Relaxed surfaces of NiZr7Te14 (P-3)

Miller indices refer to the conventional cell with roughly a = 10.5 Å, c = 6.7 Å. A slab's termination, or an adsorbate's site, needn't be the most stable one. Unless it was free, the lattice is the bulk crystal's, which may come from another functional.

A (10-10) slab with F added as an adsorbate (1 F, 1 Ni, 14 Te and 7 Zr atoms, net moment 1 μB), relaxed in r2SCAN with the first 12 atoms held:
23
Lattice="6.72 0 0 0 10.5745 0 0 0 23.7245" pbc="T T F"
Te 2.44 1.571 5.792
Te 4.82 7.615 6.785
Zr 3.475 9.969 7.134
Te 1.592 5.159 7.479
Zr 3.143 2.977 8.167
Te 5.278 0.912 8.57
Te 1.506 9.061 8.85
Zr 3.309 6.688 9.053
Te 5.054 4.503 9.688
Te 1.538 2.282 10.339
Ni 0 0 10.612
Zr 3.36 0 10.612
Te 5.2 8.313 10.903
Te 1.619 6.061 11.496
Zr 3.371 3.88 12.167
Te 5.212 1.512 12.344
Te 1.545 9.79 12.654
Zr 3.486 7.581 13.007
Te 5.074 5.419 13.733
Te 1.758 2.884 14.269
Zr 3.562 0.787 14.505
Te 3.539 8.73 15.549
F 4.694 1.422 15.881

A (10-10) slab with F added as an adsorbate (1 F, 1 Ni, 14 Te and 7 Zr atoms, net moment 1 μB), relaxed in r2SCAN with the first 12 atoms held:
23
Lattice="6.72 0 0 0 10.5745 0 0 0 23.7245" pbc="T T F"
Te 2.44 1.571 5.792
Te 4.82 7.615 6.785
Zr 3.475 9.969 7.134
Te 1.592 5.159 7.479
Zr 3.143 2.977 8.167
Te 5.278 0.912 8.57
Te 1.506 9.061 8.85
Zr 3.309 6.688 9.053
Te 5.054 4.503 9.688
Te 1.538 2.282 10.339
Ni 0 0 10.612
Zr 3.36 0 10.612
Te 5.204 8.287 10.826
Te 1.726 6.064 11.511
Zr 3.443 3.817 12.179
Te 5.104 1.404 12.437
Te 1.5 9.605 12.679
Zr 3.697 7.55 13.043
Te 5.2 5.33 13.722
Te 1.801 3.026 14.277
Zr 3 0.49 14.524
Te 4.867 9.018 15.076
F 2.09 0.228 16.162

A (10-10) slab (1 Ni, 14 Te and 7 Zr atoms), relaxed in r2SCAN with the first 12 atoms held:
22
Lattice="6.72 0 0 0 10.5745 0 0 0 23.7245" pbc="T T F"
Te 2.44 1.571 5.792
Te 4.82 7.615 6.785
Zr 3.475 9.969 7.134
Te 1.592 5.159 7.479
Zr 3.143 2.977 8.167
Te 5.278 0.912 8.57
Te 1.506 9.061 8.85
Zr 3.309 6.688 9.053
Te 5.054 4.503 9.688
Te 1.538 2.282 10.339
Ni 0 0 10.612
Zr 3.36 0 10.612
Te 5.182 8.292 10.885
Te 1.666 6.071 11.536
Zr 3.41 3.887 12.171
Te 5.215 1.513 12.374
Te 1.441 9.66 12.654
Zr 3.577 7.595 13.057
Te 5.129 5.415 13.744
Zr 3.245 0.604 14.088
Te 1.901 2.958 14.439
Te 4.279 9.002 15.431
